Relaxed structures: Zn3InFeO6

One point defect at a time was put into Zn3InFeO6: O vacancy (site 4 of 6); O vacancy (site 5 of 6); Cu interstitial. The perfect cell has 33 atoms. Its lattice was held, and the atoms relaxed.

A neutral O vacancy (site 4 of 6) in Zn3InFeO6 (R3m), 33-atom cell, spin-polarized, not the ground state, relaxed in PBEsol:
32
Lattice="-4.8986 2.8282 0 4.8986 2.8282 0 -1.6329 -0.9427 -13.724" pbc="T T T"
O -3.27 1.883 -11.838
O 0.005 1.882 -11.838
O 3.265 1.892 -11.838
In 0 0.005 -10.719
In -1.637 2.826 -10.73
In 1.637 2.826 -10.719
O -1.633 0.945 -9.603
O -3.263 3.769 -9.603
O -0.003 3.769 -9.636
Zn -0.002 3.77 -7.684
Zn -1.634 0.943 -7.618
Zn -3.267 3.77 -7.618
O -4.9 2.807 -7.004
O -1.617 2.838 -7.002
O 1.614 2.838 -7.004
Zn -4.899 2.644 -5.025
Zn -1.473 2.92 -5.024
Zn 1.473 2.92 -5.025
O -1.633 0.942 -4.537
O 1.632 0.943 -4.537
O -4.899 2.812 -2.695
O -1.616 2.838 -2.7
O 1.618 2.836 -2.695
Fe 0.001 3.771 -2.722
Fe -1.633 0.943 -2.648
Fe 1.633 0.943 -2.648
O -1.632 0.944 -0.725
O -3.264 3.771 -0.725
O 0.001 3.771 -0.681
Zn -4.897 2.816 -0.081
Zn -1.621 2.835 -0.08
Zn 1.623 2.835 -0.081

A neutral O vacancy (site 5 of 6) in Zn3InFeO6 (R3m), 33-atom cell, spin-polarized, not the ground state, relaxed in PBEsol:
32
Lattice="-4.8986 2.8282 0 4.8986 2.8282 0 -1.6329 -0.9427 -13.724" pbc="T T T"
O -3.266 1.863 -11.804
O -0.019 1.897 -11.804
O 3.282 1.895 -11.805
In 0.031 0.018 -10.688
In -1.667 2.847 -10.682
In 1.632 2.789 -10.682
O -1.632 0.942 -9.625
O 0 3.772 -9.625
Zn 1.634 0.943 -7.935
Zn -1.632 0.943 -7.66
Zn 0.001 3.772 -7.66
O 0.041 0.024 -7.114
O 1.633 2.783 -7.114
O -1.672 2.851 -7.114
Zn 0.016 0.009 -5.128
Zn -1.648 2.837 -5.128
Zn 1.633 2.811 -5.128
O -1.633 0.942 -4.536
O 1.634 0.943 -4.502
O 0 3.771 -4.536
O 0 0 -2.59
Fe -1.633 0.941 -2.594
Fe 1.635 0.944 -2.58
O -1.632 2.826 -2.591
O 1.632 2.83 -2.591
Fe -0.002 3.772 -2.594
O -1.633 0.94 -0.661
O 1.635 0.944 -0.652
O -0.002 3.772 -0.661
Zn 0 0 -0.054
Zn -1.631 2.824 -0.053
Zn 1.631 2.832 -0.053

A neutral Cu interstitial in Zn3InFeO6 (R3m), 33-atom cell, spin-polarized, not the ground state, relaxed in PBEsol:
34
Lattice="-4.8986 2.8282 0 4.8986 2.8282 0 -1.6329 -0.9427 -13.724" pbc="T T T"
O -3.097 1.786 -11.929
O 3.086 1.782 -11.931
O -0.002 2.081 -11.929
In -0.008 -0.005 -11.753
In -1.637 2.828 -10.675
In 1.631 2.825 -10.675
O -1.687 0.972 -9.607
O 1.73 0.999 -9.553
O -0.001 3.71 -9.607
Cu 0.044 0.025 -9.336
Zn -1.707 0.986 -7.643
Zn 1.716 0.99 -7.567
Zn 0.001 3.685 -7.643
O -0.01 -0.006 -7.141
O -1.612 2.816 -7.029
O 1.633 2.852 -7.03
Zn -0.01 -0.005 -5.163
Zn -1.628 2.816 -5.067
Zn 1.624 2.838 -5.068
O 1.616 0.933 -4.699
O -1.619 0.924 -4.553
O -0.008 3.793 -4.553
Fe -1.627 0.917 -2.653
Fe -3.256 3.776 -2.671
Fe -0.017 3.791 -2.653
O 0.017 0.01 -2.594
O -1.637 2.817 -2.623
O 1.621 2.829 -2.622
O -1.643 0.935 -0.762
O -0.012 3.768 -0.762
O 1.628 0.94 -0.256
Zn -1.552 2.768 -0.196
Zn 4.803 2.774 -0.195
Zn 1.621 2.929 -0.196
